Relaxed crystal structures

Tl3LuI6 (C2), relaxed in r2SCAN:
{"group": "C2", "cell": {"a": 8.61, "b": 14.353, "c": 8.194, "beta": 110.65}, "sites": [["Tl", "2a", 0, 0, 0], ["Tl", "2a", 0, 0.328, 0], ["Tl", "2b", 0, 0.8409, 0.5], ["Lu", "2a", 0, 0.6617, 0], ["I", "4c", 0.2, 0.6619, 0.7655], ["I", "4c", 0.2233, 0.8078, 0.2258], ["I", "4c", 0.2224, 0.5165, 0.2279]]}

TlI (Cmcm), relaxed in r2SCAN:
{"group": "Cmcm", "cell": {"a": 4.673, "b": 13.104, "c": 5.254}, "sites": [["Tl", "4c", 0, 0.391, 0.25], ["I", "4c", 0, 0.1359, 0.25]]}

TlI (F-43m), relaxed in PBE:
{"group": "F-43m", "cell": {"a": 7.948}, "sites": [["Tl", "4a", 0, 0, 0], ["I", "4c", 0.25, 0.25, 0.25]]}

TlI (I41/a), relaxed in PBE:
{"group": "I4_1/a", "origin": 1, "cell": {"a": 14.086, "c": 7.092}, "sites": [["Tl", "16f", 0.0868, 0.1493, 0.2691], ["I", "16f", 0.8603, 0.0827, 0.2358]]}

TlI (I4/m), relaxed in r2SCAN:
{"group": "I4/m", "cell": {"a": 13.632, "c": 4.766}, "sites": [["Tl", "8h", 0.2242, 0.1012, 0], ["I", "8h", 0.0928, 0.2285, 0.5]]}

TlI (P63/mmc), relaxed in r2SCAN:
{"group": "P6_3/mmc", "cell": {"a": 4.782, "c": 8.836}, "sites": [["I", "2a", 0, 0, 0], ["Tl", "2c", "1/3", "2/3", 0.25]]}

TlI (I-43m), relaxed in r2SCAN:
{"group": "I-43m", "cell": {"a": 10.952}, "sites": [["Tl", "8c", 0.1508, 0.1508, 0.1508], ["I", "8c", 0.8458, 0.8458, 0.8458]]}

TlI (Fm-3m), relaxed in PBE:
{"group": "Fm-3m", "cell": {"a": 7.13}, "sites": [["Tl", "4a", 0, 0, 0], ["I", "4b", 0.5, 0.5, 0.5]]}

TlI (Pm-3m), relaxed in r2SCAN:
{"group": "Pm-3m", "cell": {"a": 4.245}, "sites": [["Tl", "1a", 0, 0, 0], ["I", "1b", 0.5, 0.5, 0.5]]}
